Relaxed crystal structures

BiOF (F-43m), relaxed in HSE06:
{"group": "F-43m", "cell": {"a": 10.398}, "sites": [["Bi", "16e", 0.1162, 0.1162, 0.1162], ["O", "16e", 0.9041, 0.9041, 0.9041], ["F", "16e", 0.3587, 0.3587, 0.3587]]}

BiOF (Cccm), relaxed in HSE06:
{"group": "Cccm", "cell": {"a": 15.691, "b": 9.246, "c": 6.02}, "sites": [["Bi", "8l", 0.1273, 0.1247, 0], ["O", "8g", 0.1728, 0, 0.25], ["F", "4c", 0, 0, 0], ["F", "4e", 0.25, 0.25, 0]]}

BiOF (Ccc2), relaxed in HSE06:
{"group": "Ccc2", "cell": {"a": 15.537, "b": 8.658, "c": 5.561}, "sites": [["Bi", "8d", 0.1232, 0.1309, 0], ["O", "8d", 0.1644, 0.0647, 0.3334], ["F", "4a", 0, 0, 0.132], ["F", "4c", 0.25, 0.25, 0.9505]]}

BiOF (P42/m), relaxed in HSE06:
{"group": "P4_2/m", "cell": {"a": 7.631, "c": 3.863}, "sites": [["Bi", "4j", 0.2572, 0.8613, 0], ["O", "4j", 0.0179, 0.1925, 0], ["F", "4j", 0.3704, 0.1509, 0]]}

BiOF (Cc), relaxed in HSE06:
{"group": "Cc", "cell": {"a": 6.518, "b": 14.549, "c": 5.612, "beta": 81.32}, "sites": [["Bi", "4a", 0.241, 0.0861, 0], ["Bi", "4a", 0.9258, 0.1623, 0.5668], ["O", "4a", 0.2011, 0.1354, 0.3437], ["O", "4a", 0.0613, 0.1824, 0.8694], ["F", "4a", -0.0317, 0.9922, 0.166], ["F", "4a", 0.5022, 0.1908, 0.95]]}

BiOF (I4122), relaxed in HSE06:
{"group": "I4_122", "cell": {"a": 8.879, "c": 11.261}, "sites": [["Bi", "8f", 0.5445, 0.25, 0.125], ["O", "8e", 0.298, 0.702, 0], ["F", "8c", 0, 0, 0.3341]]}

BiOF (I4/m), relaxed in HSE06:
{"group": "I4/m", "cell": {"a": 11.435, "c": 3.615}, "sites": [["Bi", "8h", 0.3758, 0.2264, 0], ["O", "8h", 0.1998, 0.1734, 0], ["F", "8h", 0.5981, 0.118, 0]]}

BiOF (P1), relaxed in HSE06:
{"group": "P1", "cell": {"a": 6.327, "b": 7.867, "c": 7.131, "alpha": 125.18, "beta": 111, "gamma": 95.79}, "sites": [["Bi", "1a", 0.375, 0.6695, 0.7945], ["Bi", "1a", 0.0521, 0.5604, 0.1308], ["Bi", "1a", 0.4537, 0.1661, 0.8875], ["Bi", "1a", 0.715, 0.7832, 0.4794], ["O", "1a", 0.7954, 0.4687, 0.2306], ["O", "1a", 0.446, 0.6686, 0.1196], ["O", "1a", 0.3591, 0.7526, 0.5194], ["O", "1a", 0.5126, 0.0154, 0.0498], ["F", "1a", 0.2024, 0.3032, 0.084], ["F", "1a", -0.0082, 0.905, 0.4094], ["F", "1a", 0.7043, 0.6467, 0.81], ["F", "1a", 0.7115, 0.1482, 0.716]]}

BiOF (I4/m), relaxed in PBE:
{"group": "I4/m", "cell": {"a": 10.502, "c": 4.572}, "sites": [["Bi", "8h", 0.0404, 0.319, 0], ["O", "8h", 0.1267, 0.5303, 0], ["F", "8h", 0.1335, 0.8017, 0]]}

BiOF (I4/m), relaxed in HSE06:
{"group": "I4/m", "cell": {"a": 11.93, "c": 3.728}, "sites": [["Bi", "8h", 0.1054, 0.3302, 0], ["O", "8h", 0.1399, 0.5002, 0], ["F", "8h", 0.1565, 0.7317, 0]]}

BiOF (C2/m), relaxed in HSE06:
{"group": "I2/m", "cell": {"a": 7.427, "b": 4.046, "c": 14.494, "beta": 106.79}, "sites": [["Bi", "4i", 0.1709, 0, 0.3607], ["Bi", "4i", 0.2685, 0, 0.8605], ["O", "4i", 0.5659, 0, 0.8873], ["O", "4i", 0.149, 0, 0.6961], ["F", "4i", 0.2456, 0, 0.5252], ["F", "4i", 0.1098, 0, 0.193]]}
